Relaxed structures from a DFT study of these cases:
- trimethylaluminium adsorbed on TiN(111), with a full layer of O in the places of the next N, and H on one O in three
- the reaction O-H* + AlMe3 → O-AlMe2* + CH4 (AlMe3 = trimethylaluminium) on TiN(111), with a full layer of O in the places of the next N, and H on one O in three

They can include metastable forms and reference structures, such as a clean host or a free molecule. Learned potentials proposed many of the starting structures, and made any amorphous part.

A slab (AlC3H13N36O24Ti48), relaxed in r2SCAN+rVV10 with the first 48 atoms held:
125
Lattice="10.3475 0 0 -5.1737 8.9612 0 0 0 30" pbc="T T F"
O 1.725 0 6
O 6.898 0 6
O -0.862 1.494 6
O 4.312 1.494 6
O 1.725 2.987 6
O 6.898 2.987 6
O -0.862 4.481 6
O 4.312 4.481 6
O -3.449 5.974 6
O 1.725 5.974 6
O -0.862 7.468 6
O 4.312 7.468 6
Ti 3.449 0 6.95
Ti 8.623 0 6.95
Ti 0.862 1.494 6.95
Ti 6.036 1.494 6.95
Ti -1.725 2.987 6.95
Ti 3.449 2.987 6.95
Ti 0.862 4.481 6.95
Ti 6.036 4.481 6.95
Ti -1.725 5.974 6.95
Ti 3.449 5.974 6.95
Ti -4.312 7.468 6.95
Ti 0.862 7.468 6.95
N 0 0 8.17
N 5.174 0 8.17
N 2.587 1.494 8.17
N 7.761 1.494 8.17
N 0 2.987 8.17
N 5.174 2.987 8.17
N -2.587 4.481 8.17
N 2.587 4.481 8.17
N 0 5.974 8.17
N 5.174 5.974 8.17
N -2.587 7.468 8.17
N 2.587 7.468 8.17
Ti 1.725 0 9.389
Ti 6.898 0 9.389
Ti -0.862 1.494 9.389
Ti 4.312 1.494 9.389
Ti 1.725 2.987 9.389
Ti 6.898 2.987 9.389
Ti -0.862 4.481 9.389
Ti 4.312 4.481 9.389
Ti -3.449 5.974 9.389
Ti 1.725 5.974 9.389
Ti -0.862 7.468 9.389
Ti 4.312 7.468 9.389
N 0.859 1.496 10.612
N 6.036 1.497 10.614
N -1.72 2.988 10.613
N 3.452 2.984 10.613
N 0.859 4.475 10.614
N 6.032 4.478 10.612
N -1.728 5.978 10.612
N 3.446 5.976 10.612
N -4.309 7.468 10.613
N 0.867 7.468 10.613
N -1.725 8.957 10.612
N 3.448 8.957 10.611
Ti 5.173 0.001 11.831
Ti 2.58 1.489 11.836
Ti 7.767 1.49 11.837
Ti 5.173 2.988 11.847
Ti 2.589 4.479 11.831
Ti 7.757 4.476 11.831
Ti -0.002 5.973 11.827
Ti 5.171 5.98 11.838
Ti 5.173 8.959 11.83
Ti 0 2.982 11.856
Ti -2.592 7.471 11.855
Ti 2.593 7.47 11.855
N -0.856 1.5 13.067
N 4.317 1.503 13.068
N 1.715 2.99 13.063
N 6.884 2.985 13.069
N -0.858 4.469 13.066
N 4.317 4.468 13.069
N -3.442 5.979 13.063
N 1.73 5.982 13.066
N -0.875 7.467 13.067
N 4.3 7.467 13.067
N -3.445 8.951 13.067
N 1.726 8.95 13.063
Ti 8.643 0.055 14.23
Ti 0.903 1.445 14.23
Ti 5.974 7.455 14.23
Ti 3.489 0.067 14.256
Ti 6.085 1.424 14.254
Ti 3.366 2.979 14.254
Ti 8.545 2.986 14.253
Ti 0.899 4.545 14.257
Ti 6.07 4.555 14.255
Ti -1.686 5.905 14.258
Ti 3.486 5.905 14.255
Ti 0.785 7.465 14.256
O 5.174 0 15.26
O 2.586 1.485 15.264
O 7.765 1.493 15.263
O -0.003 2.991 15.343
O 2.586 4.475 15.259
O 7.756 4.479 15.259
O -0.001 5.972 15.256
O 5.169 5.974 15.264
O -2.582 7.465 15.343
O 2.582 7.461 15.344
O 5.173 2.985 15.381
O 5.172 8.959 15.406
H 0.018 2.874 16.312
H 5.172 2.984 16.344
H -2.693 7.503 16.313
H 2.671 7.541 16.313
Al 10.344 0 17.321
H 1.133 2.392 17.715
H -3.673 6.783 17.712
H 2.531 8.748 17.715
H -0.644 2.535 17.916
H 3.296 7.139 17.918
H -2.663 8.252 17.914
C 0.219 1.859 18.008
C -3.679 7.84 18.008
C 3.45 8.224 18.009
H 0.323 1.727 19.093
H -3.842 7.813 19.093
H 3.512 8.381 19.093

A slab (AlC3H13N36O24Ti48), relaxed in r2SCAN+rVV10 with the first 48 atoms held:
125
Lattice="10.3475 0 0 -5.1737 8.9612 0 0 0 30" pbc="T T F"
O 1.725 0 6
O 6.898 0 6
O -0.862 1.494 6
O 4.312 1.494 6
O 1.725 2.987 6
O 6.898 2.987 6
O -0.862 4.481 6
O 4.312 4.481 6
O -3.449 5.974 6
O 1.725 5.974 6
O -0.862 7.468 6
O 4.312 7.468 6
Ti 3.449 0 6.95
Ti 8.623 0 6.95
Ti 0.862 1.494 6.95
Ti 6.036 1.494 6.95
Ti -1.725 2.987 6.95
Ti 3.449 2.987 6.95
Ti 0.862 4.481 6.95
Ti 6.036 4.481 6.95
Ti -1.725 5.974 6.95
Ti 3.449 5.974 6.95
Ti -4.312 7.468 6.95
Ti 0.862 7.468 6.95
N 0 0 8.17
N 5.174 0 8.17
N 2.587 1.494 8.17
N 7.761 1.494 8.17
N 0 2.987 8.17
N 5.174 2.987 8.17
N -2.587 4.481 8.17
N 2.587 4.481 8.17
N 0 5.974 8.17
N 5.174 5.974 8.17
N -2.587 7.468 8.17
N 2.587 7.468 8.17
Ti 1.725 0 9.389
Ti 6.898 0 9.389
Ti -0.862 1.494 9.389
Ti 4.312 1.494 9.389
Ti 1.725 2.987 9.389
Ti 6.898 2.987 9.389
Ti -0.862 4.481 9.389
Ti 4.312 4.481 9.389
Ti -3.449 5.974 9.389
Ti 1.725 5.974 9.389
Ti -0.862 7.468 9.389
Ti 4.312 7.468 9.389
N 0.861 1.498 10.612
N 6.036 1.498 10.614
N -1.72 2.984 10.614
N 3.455 2.987 10.612
N 0.86 4.474 10.614
N 6.032 4.477 10.611
N -1.727 5.974 10.612
N 3.445 5.979 10.613
N -4.309 7.468 10.612
N 0.866 7.466 10.612
N -1.725 8.959 10.612
N 3.444 8.958 10.612
Ti 5.181 0.001 11.837
Ti 10.341 0.003 11.835
Ti 2.585 1.496 11.83
Ti 7.76 1.492 11.837
Ti 2.587 4.479 11.836
Ti 7.757 4.47 11.836
Ti 0 5.972 11.83
Ti 5.171 5.973 11.83
Ti -2.587 7.467 11.835
Ti -0.003 2.984 11.855
Ti 5.178 2.986 11.853
Ti 2.587 7.473 11.854
N -0.858 1.501 13.07
N 4.312 1.506 13.064
N 1.713 2.987 13.071
N 6.886 2.983 13.07
N -0.854 4.471 13.064
N 4.317 4.47 13.071
N -3.444 5.984 13.062
N 1.729 5.982 13.069
N -0.876 7.466 13.062
N 4.299 7.462 13.064
N -3.443 8.949 13.061
N 1.732 8.952 13.07
Ti 8.662 0.046 14.237
Ti 6.058 1.433 14.237
Ti 8.56 2.994 14.236
Ti -1.686 5.902 14.249
Ti 5.956 7.466 14.249
Ti 3.488 0.068 14.25
Ti 0.902 1.427 14.25
Ti 3.373 2.988 14.26
Ti 0.9 4.544 14.26
Ti 6.073 4.546 14.251
Ti 3.486 5.908 14.26
Ti 0.784 7.464 14.25
O -2.59 4.49 15.232
O -5.164 8.955 15.231
O -0.011 8.951 15.232
O 2.586 1.487 15.259
O 2.585 4.479 15.263
O -0.005 5.974 15.259
O 5.177 5.973 15.258
O 7.76 1.491 15.392
O -0.005 2.981 15.386
O 5.179 2.984 15.386
O -2.588 7.465 15.377
O 2.584 7.472 15.387
H -2.586 7.465 16.342
H -0.048 2.936 16.351
H 5.24 2.971 16.352
H 2.563 7.533 16.352
Al 7.762 1.492 17.347
H 5.221 0.85 17.702
H 0.054 1.156 17.659
H 6.735 3.949 17.661
H -1.873 4.015 17.702
H 0.973 8.337 17.663
H 4.417 8.577 17.702
C 6.201 0.431 17.956
C 9.463 0.674 17.955
C 7.622 3.375 17.955
H 6.265 0.439 19.052
H 9.426 0.727 19.051
H 7.595 3.316 19.051

A slab (AlC3H13N36O24Ti48), relaxed in r2SCAN+rVV10 with the first 48 atoms held:
125
Lattice="10.3475 0 0 -5.1737 8.9612 0 0 0 30" pbc="T T F"
O 1.725 0 6
O 6.898 0 6
O -0.862 1.494 6
O 4.312 1.494 6
O 1.725 2.987 6
O 6.898 2.987 6
O -0.862 4.481 6
O 4.312 4.481 6
O -3.449 5.974 6
O 1.725 5.974 6
O -0.862 7.468 6
O 4.312 7.468 6
Ti 3.449 0 6.95
Ti 8.623 0 6.95
Ti 0.862 1.494 6.95
Ti 6.036 1.494 6.95
Ti -1.725 2.987 6.95
Ti 3.449 2.987 6.95
Ti 0.862 4.481 6.95
Ti 6.036 4.481 6.95
Ti -1.725 5.974 6.95
Ti 3.449 5.974 6.95
Ti -4.312 7.468 6.95
Ti 0.862 7.468 6.95
N 0 0 8.17
N 5.174 0 8.17
N 2.587 1.494 8.17
N 7.761 1.494 8.17
N 0 2.987 8.17
N 5.174 2.987 8.17
N -2.587 4.481 8.17
N 2.587 4.481 8.17
N 0 5.974 8.17
N 5.174 5.974 8.17
N -2.587 7.468 8.17
N 2.587 7.468 8.17
Ti 1.725 0 9.389
Ti 6.898 0 9.389
Ti -0.862 1.494 9.389
Ti 4.312 1.494 9.389
Ti 1.725 2.987 9.389
Ti 6.898 2.987 9.389
Ti -0.862 4.481 9.389
Ti 4.312 4.481 9.389
Ti -3.449 5.974 9.389
Ti 1.725 5.974 9.389
Ti -0.862 7.468 9.389
Ti 4.312 7.468 9.389
N 0.859 1.495 10.612
N 6.036 1.497 10.613
N -1.722 2.988 10.611
N 3.453 2.985 10.614
N 0.86 4.475 10.611
N 6.033 4.478 10.613
N -1.728 5.979 10.613
N 3.446 5.976 10.612
N -4.308 7.469 10.611
N 0.868 7.468 10.612
N -1.726 8.957 10.611
N 3.448 8.957 10.613
Ti 5.172 0 11.83
Ti 2.58 1.488 11.835
Ti 7.765 1.49 11.835
Ti 5.174 2.987 11.845
Ti 2.588 4.479 11.83
Ti 7.759 4.477 11.83
Ti -0.001 5.973 11.827
Ti 5.172 5.98 11.836
Ti 5.174 8.959 11.831
Ti -0.001 2.982 11.855
Ti -2.592 7.471 11.854
Ti 2.593 7.47 11.855
N -0.857 1.5 13.066
N 4.318 1.503 13.067
N 1.714 2.99 13.063
N 6.884 2.986 13.068
N -0.857 4.47 13.067
N 4.318 4.468 13.067
N -3.442 5.978 13.062
N 1.729 5.982 13.066
N -0.875 7.466 13.066
N 4.301 7.468 13.067
N 1.725 8.949 13.062
N -3.445 8.951 13.067
Ti 8.643 0.056 14.23
Ti 0.902 1.444 14.23
Ti 5.974 7.455 14.229
Ti 3.488 0.065 14.254
Ti 6.084 1.423 14.254
Ti 3.365 2.978 14.254
Ti 8.545 2.986 14.252
Ti 0.9 4.546 14.259
Ti 6.07 4.555 14.255
Ti -1.686 5.906 14.258
Ti 3.487 5.906 14.252
Ti 0.784 7.466 14.256
O 5.173 0.001 15.259
O 2.584 1.487 15.263
O 7.765 1.492 15.263
O -0.001 2.99 15.342
O 2.587 4.477 15.259
O 7.757 4.477 15.259
O -0.001 5.972 15.256
O 5.169 5.976 15.263
O -2.583 7.463 15.342
O 2.581 7.463 15.341
O 5.173 2.984 15.379
O 5.173 8.959 15.407
H -0.013 2.873 16.312
H 5.172 2.983 16.343
H -2.681 7.53 16.311
H 2.686 7.51 16.311
Al 5.174 8.957 17.323
H -1.063 2.41 17.754
H 3.614 6.831 17.754
H -2.551 8.673 17.757
H 0.724 2.519 17.882
H -3.348 7.071 17.885
H 2.626 8.323 17.883
C -0.148 1.861 18.012
C 3.632 7.898 18.012
C -3.484 8.154 18.013
H -0.212 1.736 19.101
H 3.773 7.904 19.101
H -3.564 8.274 19.102

A slab (AlC3H13N36O24Ti48), relaxed in r2SCAN+rVV10 with the first 48 atoms held:
125
Lattice="10.3475 0 0 -5.1737 8.9612 0 0 0 30" pbc="T T F"
O 1.725 0 6
O 6.898 0 6
O -0.862 1.494 6
O 4.312 1.494 6
O 1.725 2.987 6
O 6.898 2.987 6
O -0.862 4.481 6
O 4.312 4.481 6
O -3.449 5.974 6
O 1.725 5.974 6
O -0.862 7.468 6
O 4.312 7.468 6
Ti 3.449 0 6.95
Ti 8.623 0 6.95
Ti 0.862 1.494 6.95
Ti 6.036 1.494 6.95
Ti -1.725 2.987 6.95
Ti 3.449 2.987 6.95
Ti 0.862 4.481 6.95
Ti 6.036 4.481 6.95
Ti -1.725 5.974 6.95
Ti 3.449 5.974 6.95
Ti -4.312 7.468 6.95
Ti 0.862 7.468 6.95
N 0 0 8.17
N 5.174 0 8.17
N 2.587 1.494 8.17
N 7.761 1.494 8.17
N 0 2.987 8.17
N 5.174 2.987 8.17
N -2.587 4.481 8.17
N 2.587 4.481 8.17
N 0 5.974 8.17
N 5.174 5.974 8.17
N -2.587 7.468 8.17
N 2.587 7.468 8.17
Ti 1.725 0 9.389
Ti 6.898 0 9.389
Ti -0.862 1.494 9.389
Ti 4.312 1.494 9.389
Ti 1.725 2.987 9.389
Ti 6.898 2.987 9.389
Ti -0.862 4.481 9.389
Ti 4.312 4.481 9.389
Ti -3.449 5.974 9.389
Ti 1.725 5.974 9.389
Ti -0.862 7.468 9.389
Ti 4.312 7.468 9.389
N 0.859 1.495 10.611
N 6.036 1.497 10.612
N -1.721 2.988 10.611
N 3.453 2.984 10.612
N 0.86 4.475 10.612
N 6.033 4.478 10.612
N -1.728 5.978 10.611
N 3.446 5.976 10.611
N -4.308 7.469 10.612
N 0.868 7.468 10.612
N -1.725 8.957 10.611
N 3.449 8.957 10.611
Ti 5.173 0 11.829
Ti 2.581 1.488 11.834
Ti 7.766 1.49 11.835
Ti 5.173 2.987 11.844
Ti 2.589 4.478 11.829
Ti 7.759 4.478 11.829
Ti -0.001 5.973 11.827
Ti 5.171 5.979 11.835
Ti -5.174 8.96 11.829
Ti 0 2.982 11.854
Ti -2.591 7.471 11.853
Ti 2.592 7.47 11.854
N -0.858 1.501 13.066
N 4.317 1.502 13.067
N 1.715 2.99 13.062
N 6.885 2.987 13.067
N -0.858 4.47 13.066
N 4.317 4.467 13.067
N -3.442 5.979 13.062
N 1.729 5.981 13.065
N -0.875 7.467 13.066
N 4.3 7.467 13.066
N -3.444 8.95 13.066
N 1.726 8.95 13.062
Ti 8.643 0.056 14.229
Ti 0.902 1.445 14.228
Ti 5.973 7.454 14.228
Ti 3.489 0.064 14.255
Ti 6.085 1.424 14.253
Ti 3.366 2.977 14.253
Ti 8.545 2.989 14.254
Ti 0.898 4.545 14.257
Ti 6.069 4.555 14.254
Ti -1.687 5.908 14.256
Ti 3.485 5.904 14.253
Ti 0.787 7.466 14.255
O 5.175 0 15.258
O 2.586 1.485 15.261
O 7.765 1.494 15.261
O -0.003 2.989 15.345
O 2.586 4.474 15.258
O 7.755 4.48 15.258
O -0.001 5.972 15.254
O 5.168 5.974 15.261
O -2.583 7.466 15.344
O 2.583 7.461 15.345
O 5.173 2.985 15.379
O 5.174 8.959 15.402
H 0.028 2.87 16.313
H 5.172 2.983 16.343
H -2.704 7.499 16.312
H 2.67 7.547 16.313
Al -5.169 8.956 17.317
H 1.25 2.339 17.647
H -3.77 6.702 17.664
H 2.528 8.872 17.653
C 0.338 1.84 17.996
H -0.503 2.548 17.957
H 3.215 7.244 17.958
C -3.738 7.746 18
H -2.7 8.108 17.96
C 3.415 8.326 17.999
H 0.499 1.701 19.073
H -3.943 7.691 19.077
H 3.457 8.533 19.076

A slab (AlC3H13N36O24Ti48), relaxed in r2SCAN+rVV10 with the first 48 atoms held:
125
Lattice="10.3475 0 0 -5.1737 8.9612 0 0 0 30" pbc="T T F"
O 1.725 0 6
O 6.898 0 6
O -0.862 1.494 6
O 4.312 1.494 6
O 1.725 2.987 6
O 6.898 2.987 6
O -0.862 4.481 6
O 4.312 4.481 6
O -3.449 5.974 6
O 1.725 5.974 6
O -0.862 7.468 6
O 4.312 7.468 6
Ti 3.449 0 6.95
Ti 8.623 0 6.95
Ti 0.862 1.494 6.95
Ti 6.036 1.494 6.95
Ti -1.725 2.987 6.95
Ti 3.449 2.987 6.95
Ti 0.862 4.481 6.95
Ti 6.036 4.481 6.95
Ti -1.725 5.974 6.95
Ti 3.449 5.974 6.95
Ti -4.312 7.468 6.95
Ti 0.862 7.468 6.95
N 0 0 8.17
N 5.174 0 8.17
N 2.587 1.494 8.17
N 7.761 1.494 8.17
N 0 2.987 8.17
N 5.174 2.987 8.17
N -2.587 4.481 8.17
N 2.587 4.481 8.17
N 0 5.974 8.17
N 5.174 5.974 8.17
N -2.587 7.468 8.17
N 2.587 7.468 8.17
Ti 1.725 0 9.389
Ti 6.898 0 9.389
Ti -0.862 1.494 9.389
Ti 4.312 1.494 9.389
Ti 1.725 2.987 9.389
Ti 6.898 2.987 9.389
Ti -0.862 4.481 9.389
Ti 4.312 4.481 9.389
Ti -3.449 5.974 9.389
Ti 1.725 5.974 9.389
Ti -0.862 7.468 9.389
Ti 4.312 7.468 9.389
N 0.862 1.498 10.613
N 6.033 1.495 10.612
N -1.721 2.984 10.613
N 3.452 2.988 10.612
N 0.859 4.478 10.612
N 6.034 4.475 10.612
N -1.728 5.976 10.612
N 3.446 5.978 10.613
N -4.306 7.468 10.613
N 0.865 7.468 10.612
N -1.725 8.957 10.612
N 3.448 8.957 10.612
Ti -0.001 0.001 11.831
Ti 2.592 1.49 11.836
Ti 7.754 1.488 11.836
Ti 0 2.988 11.847
Ti -2.585 4.478 11.83
Ti 2.585 4.477 11.831
Ti -0.003 5.98 11.837
Ti 5.173 5.972 11.826
Ti 0 8.959 11.831
Ti 5.173 2.982 11.855
Ti -2.581 7.47 11.856
Ti 2.582 7.471 11.855
N -0.857 1.502 13.068
N 4.316 1.5 13.067
N 1.71 2.986 13.068
N 6.888 2.99 13.062
N -0.856 4.468 13.069
N 4.316 4.47 13.066
N -3.444 5.981 13.066
N 1.731 5.979 13.063
N -0.873 7.467 13.068
N 4.3 7.467 13.066
N -3.448 8.95 13.063
N 1.729 8.951 13.068
Ti 3.469 0.057 14.232
Ti 6.076 1.445 14.23
Ti 0.799 7.455 14.231
Ti 8.662 0.066 14.256
Ti 0.911 1.424 14.254
Ti 3.371 2.988 14.253
Ti 8.54 2.977 14.253
Ti 6.073 4.546 14.258
Ti 0.896 4.555 14.256
Ti -1.687 5.905 14.254
Ti 3.487 5.907 14.256
Ti 5.959 7.466 14.255
O 0 0 15.259
O 2.592 1.493 15.265
O 7.758 1.485 15.265
O 5.172 2.991 15.34
O 2.583 4.48 15.26
O 7.759 4.474 15.259
O -0.006 5.976 15.267
O 5.173 5.971 15.254
O -2.593 7.461 15.343
O 2.592 7.464 15.341
O 5.172 0 15.409
O -0.001 2.985 15.383
H 5.17 2.87 16.31
H -0.003 2.981 16.347
H -2.495 7.516 16.313
H 2.494 7.52 16.31
Al 5.177 0.005 17.324
H 4.239 2.462 17.812
H 6.034 2.499 17.809
H -1.658 6.938 17.832
H 1.74 6.984 17.818
H -2.582 8.477 17.805
H 2.594 8.562 17.824
C 5.149 1.879 18.008
C -1.606 8.019 18.017
C 1.636 8.06 18.016
H 5.154 1.764 19.099
H -1.517 8.095 19.109
H 1.524 8.113 19.106

A slab (AlC2H9N36O24Ti48), relaxed in r2SCAN+rVV10 with the first 48 atoms held:
120
Lattice="10.3475 0 0 -5.1737 8.9612 0 0 0 30" pbc="T T F"
O 1.725 0 6
O 6.898 0 6
O -0.862 1.494 6
O 4.312 1.494 6
O 1.725 2.987 6
O 6.898 2.987 6
O -0.862 4.481 6
O 4.312 4.481 6
O -3.449 5.974 6
O 1.725 5.974 6
O -0.862 7.468 6
O 4.312 7.468 6
Ti 3.449 0 6.95
Ti 8.623 0 6.95
Ti 0.862 1.494 6.95
Ti 6.036 1.494 6.95
Ti -1.725 2.987 6.95
Ti 3.449 2.987 6.95
Ti 0.862 4.481 6.95
Ti 6.036 4.481 6.95
Ti -1.725 5.974 6.95
Ti 3.449 5.974 6.95
Ti -4.312 7.468 6.95
Ti 0.862 7.468 6.95
N 0 0 8.17
N 5.174 0 8.17
N 2.587 1.494 8.17
N 7.761 1.494 8.17
N 0 2.987 8.17
N 5.174 2.987 8.17
N -2.587 4.481 8.17
N 2.587 4.481 8.17
N 0 5.974 8.17
N 5.174 5.974 8.17
N -2.587 7.468 8.17
N 2.587 7.468 8.17
Ti 1.725 0 9.389
Ti 6.898 0 9.389
Ti -0.862 1.494 9.389
Ti 4.312 1.494 9.389
Ti 1.725 2.987 9.389
Ti 6.898 2.987 9.389
Ti -0.862 4.481 9.389
Ti 4.312 4.481 9.389
Ti -3.449 5.974 9.389
Ti 1.725 5.974 9.389
Ti -0.862 7.468 9.389
Ti 4.312 7.468 9.389
N 8.625 0.002 10.612
N 0.86 1.494 10.612
N 6.033 1.5 10.613
N -1.725 2.991 10.611
N 3.447 2.985 10.612
N 0.861 4.477 10.611
N 6.03 4.478 10.614
N -1.724 5.974 10.613
N 3.445 5.974 10.615
N -4.307 7.467 10.612
N 0.87 7.468 10.612
N -1.723 8.955 10.611
Ti 5.18 0 11.839
Ti 2.583 1.481 11.836
Ti 7.756 1.492 11.83
Ti 5.159 2.991 11.841
Ti 2.587 4.478 11.84
Ti 7.746 4.482 11.833
Ti 0.003 5.979 11.823
Ti 5.169 5.982 11.848
Ti 2.6 7.483 11.845
Ti 5.178 8.948 11.827
Ti -0.005 2.983 11.852
Ti -2.586 7.464 11.851
N 1.721 0 13.072
N -0.864 1.497 13.059
N 4.321 1.508 13.065
N 1.717 2.999 13.055
N 6.903 2.986 13.076
N -0.856 4.468 13.064
N 4.323 4.468 13.072
N -3.441 5.98 13.059
N 1.721 5.968 13.073
N -0.879 7.468 13.062
N 4.297 7.464 13.068
N 1.723 8.946 13.055
Ti 3.49 0.07 14.242
Ti 8.613 0.056 14.197
Ti 6.083 1.427 14.245
Ti 0.902 1.53 14.243
Ti -1.681 5.904 14.239
Ti 3.487 5.902 14.25
Ti 5.991 7.437 14.2
Ti 0.779 7.456 14.238
Ti 3.373 2.983 14.251
Ti 8.614 2.989 14.329
Ti 0.863 4.474 14.331
Ti 6.072 4.555 14.254
O 2.586 1.484 15.27
O 7.764 1.495 15.273
O -0.008 2.967 15.269
O 2.584 4.483 15.27
O 7.758 4.476 15.266
O 0.004 5.971 15.265
O 5.171 5.992 15.289
O 0.002 8.958 15.262
O 10.333 0.001 15.413
O 5.175 2.985 15.382
O -2.575 7.46 15.37
O 2.575 7.464 15.371
H 5.179 2.974 16.344
H -2.523 7.459 16.332
H 2.509 7.484 16.333
Al 5.153 8.907 17.158
H 2.497 0.318 17.533
H 7.801 0.301 17.543
C -3.49 8.803 18.086
C 3.455 8.818 18.099
H -3.212 7.764 18.301
H 3.195 7.785 18.363
H 1.617 0.331 19.062
H 8.704 0.387 19.053

A slab (AlC2H9N36O24Ti48), relaxed in r2SCAN+rVV10 with the first 48 atoms held:
120
Lattice="10.3475 0 0 -5.1737 8.9612 0 0 0 30" pbc="T T F"
O 1.725 0 6
O 6.898 0 6
O -0.862 1.494 6
O 4.312 1.494 6
O 1.725 2.987 6
O 6.898 2.987 6
O -0.862 4.481 6
O 4.312 4.481 6
O -3.449 5.974 6
O 1.725 5.974 6
O -0.862 7.468 6
O 4.312 7.468 6
Ti 3.449 0 6.95
Ti 8.623 0 6.95
Ti 0.862 1.494 6.95
Ti 6.036 1.494 6.95
Ti -1.725 2.987 6.95
Ti 3.449 2.987 6.95
Ti 0.862 4.481 6.95
Ti 6.036 4.481 6.95
Ti -1.725 5.974 6.95
Ti 3.449 5.974 6.95
Ti -4.312 7.468 6.95
Ti 0.862 7.468 6.95
N 0 0 8.17
N 5.174 0 8.17
N 2.587 1.494 8.17
N 7.761 1.494 8.17
N 0 2.987 8.17
N 5.174 2.987 8.17
N -2.587 4.481 8.17
N 2.587 4.481 8.17
N 0 5.974 8.17
N 5.174 5.974 8.17
N -2.587 7.468 8.17
N 2.587 7.468 8.17
Ti 1.725 0 9.389
Ti 6.898 0 9.389
Ti -0.862 1.494 9.389
Ti 4.312 1.494 9.389
Ti 1.725 2.987 9.389
Ti 6.898 2.987 9.389
Ti -0.862 4.481 9.389
Ti 4.312 4.481 9.389
Ti -3.449 5.974 9.389
Ti 1.725 5.974 9.389
Ti -0.862 7.468 9.389
Ti 4.312 7.468 9.389
N 8.625 0.004 10.605
N 0.865 1.495 10.61
N 6.031 1.498 10.615
N -1.724 2.99 10.611
N 3.452 2.981 10.618
N 0.861 4.479 10.612
N 6.029 4.477 10.614
N -1.731 5.973 10.617
N 3.45 5.977 10.613
N -4.306 7.465 10.614
N 0.864 7.468 10.612
N -1.724 8.954 10.615
Ti 5.176 0.003 11.85
Ti 2.578 1.475 11.839
Ti 7.748 1.493 11.819
Ti 0 2.986 11.844
Ti 2.593 4.481 11.825
Ti 7.748 4.464 11.84
Ti -0.004 5.979 11.825
Ti 2.599 7.488 11.836
Ti -5.166 8.949 11.817
Ti 5.176 2.986 11.863
Ti 5.176 5.976 11.85
Ti -2.59 7.469 11.862
N -0.856 1.5 13.034
N 4.304 7.449 13.045
N 1.713 8.946 13.046
N 4.332 1.502 13.08
N 1.721 2.996 13.056
N 6.9 2.98 13.09
N -0.854 4.481 13.056
N 4.327 4.465 13.072
N -3.452 5.996 13.082
N 1.72 5.965 13.061
N -0.885 7.472 13.072
N -3.455 8.96 13.09
Ti 8.635 0.02 14.123
Ti 3.38 2.985 14.245
Ti -1.693 5.911 14.246
Ti 3.477 5.896 14.242
Ti 0.78 7.453 14.241
Ti 3.506 0.075 14.268
Ti 6.106 1.43 14.263
Ti 0.899 1.501 14.27
Ti -1.735 3.022 14.269
Ti 0.852 4.466 14.337
Ti 6.071 4.565 14.268
Ti 5.946 7.495 14.262
O -0.004 2.979 15.216
O 2.583 1.489 15.267
O 2.578 4.483 15.254
O 7.76 4.475 15.268
O 0.006 5.968 15.255
O 5.156 5.985 15.272
O 2.577 7.452 15.302
O 0.017 8.951 15.272
O 10.226 0.096 15.426
O 7.905 1.436 15.426
O 5.182 2.983 15.392
O -2.594 7.472 15.392
H 2.631 7.551 16.27
H 5.156 2.988 16.355
H -2.575 7.454 16.355
Al 9.127 0.871 16.787
H 0.657 2.372 17.71
H -0.856 3.243 17.722
H 2.04 8.29 17.848
C -0.414 2.259 17.9
H 3.581 7.41 17.853
C 3.13 8.409 17.913
H 3.308 8.728 18.945
H -0.542 2.023 18.961
